Relaxed point defects in Ta2Zn4O9 (P-3c1)

Each is one defect in a periodic cell, named by the atoms that it adds and removes. Nearby atoms may have rearranged, and its site needn't be the most stable one. Unless it was free, the lattice is the bulk crystal's, which may come from another functional.

One O vacancy (O71Ta16Zn32), relaxed in HSE06:
119
Lattice="-10.3676 0 0 5.1838 -8.9786 0 0 0 14.171" pbc="T T T"
Zn -5.178 -5.98 0.208
Zn 0.028 -5.987 0.208
Zn -2.614 -1.554 0.245
Zn -7.779 -1.516 0.19
O -1.67 -8.934 1.127
O -1.787 -5.992 1.104
O 3.461 -8.901 1.17
O -4.271 -7.569 1.17
O 0.95 -7.546 1.204
O 3.367 -6.032 1.201
O -4.28 -4.416 1.211
O 0.904 -4.373 1.195
O -6.827 -3.072 1.193
O -1.639 -3.089 1.237
O -4.421 -1.533 1.231
O 0.807 -1.502 1.273
Ta -0.024 -8.956 1.992
Ta 5.135 -8.943 1.963
Ta -2.572 -4.579 2
Ta -7.757 -4.505 1.997
Zn 2.575 -7.464 2.847
Zn -5.161 -2.977 2.795
Zn -0.011 -3.024 2.765
Zn -2.78 -7.727 3.367
O -5.852 -7.723 3.527
O -0.766 -7.714 3.547
O 1.86 -5.739 3.53
O -6.292 -4.465 3.538
O -1.109 -4.513 3.547
O -8.492 -3.154 3.534
O -5.95 -1.264 3.539
O -3.69 0 3.543
O -3.309 -5.824 3.552
O -3.324 -3.24 3.555
O -0.669 -1.255 3.558
Zn -7.963 -1.251 3.718
Zn -2.609 -1.514 4.238
Zn -5.195 -5.955 4.32
Zn 0.023 -6.001 4.291
Ta -2.573 -4.474 5.089
Ta -7.756 -4.4 5.086
Ta -5.208 -0.023 5.093
Ta -0.049 -0.035 5.123
O -4.377 -7.477 5.812
O -6.823 -5.889 5.849
O 0.762 -7.445 5.854
O -1.643 -5.907 5.892
O -4.28 -4.605 5.891
O 0.904 -4.563 5.874
O -1.817 -2.946 5.885
O -9.455 -1.41 5.916
O -4.234 -1.433 5.881
O -1.723 -0.077 5.916
O -6.971 -2.986 5.982
O -6.854 -0.045 5.959
Zn 2.57 -7.425 6.84
Zn -2.596 -7.463 6.896
Zn -5.156 -2.992 6.878
Zn 0.006 -2.998 6.878
Zn -7.76 -1.485 7.24
Zn -5.2 -5.963 7.324
Zn -0.003 -5.986 7.308
Zn -2.599 -1.482 7.341
O -3.479 -8.877 8.285
O 1.705 -8.857 8.281
O -0.935 -7.529 8.311
O 4.261 -7.547 8.262
O -3.367 -6.008 8.275
O 1.829 -6.003 8.265
O -6.063 -4.39 8.318
O -0.891 -4.387 8.283
O -3.527 -3.062 8.28
O 1.65 -3.051 8.292
O -5.941 -1.52 8.297
O -0.773 -1.521 8.293
Ta -5.179 -8.972 9.083
Ta 0.001 -8.971 9.086
Ta -2.592 -4.489 9.088
Ta 2.584 -4.477 9.084
Zn -2.59 -7.487 9.919
Zn 2.592 -7.486 9.902
Zn -5.19 -2.987 9.906
Zn -0.005 -2.989 9.913
O -4.446 -7.702 10.626
O 0.744 -7.704 10.635
O -1.861 -5.765 10.621
O 3.321 -5.769 10.629
O -4.068 -4.486 10.63
O 1.116 -4.492 10.627
O -7.044 -3.214 10.635
O -1.863 -3.209 10.627
O -4.44 -1.275 10.621
O 0.737 -1.276 10.63
O -6.654 0 10.628
O -1.471 0 10.628
Zn -5.189 -5.989 11.344
Zn -7.773 -1.492 11.337
Zn -0.006 -5.992 11.351
Zn -2.592 -1.493 11.355
Ta -2.6 -4.501 12.172
Ta 2.592 -4.49 12.169
Ta -5.183 -0.007 12.171
Ta 0.005 -0.007 12.174
O -0.88 -4.589 12.939
O -6.119 -1.45 12.946
O -5.957 -7.458 12.964
O -0.757 -7.458 12.96
O -3.534 -5.927 12.964
O 1.656 -5.917 12.977
O -6.075 -4.592 12.974
O -8.551 -2.971 12.981
O -3.355 -2.976 12.991
O -0.923 -1.432 12.994
O -8.662 -0.101 12.971
O -3.478 -0.122 12.975
Zn 2.585 -7.496 13.915
Zn -5.187 -2.993 13.949
Zn -0.016 -3.016 13.933
Zn -2.576 -7.493 14.017
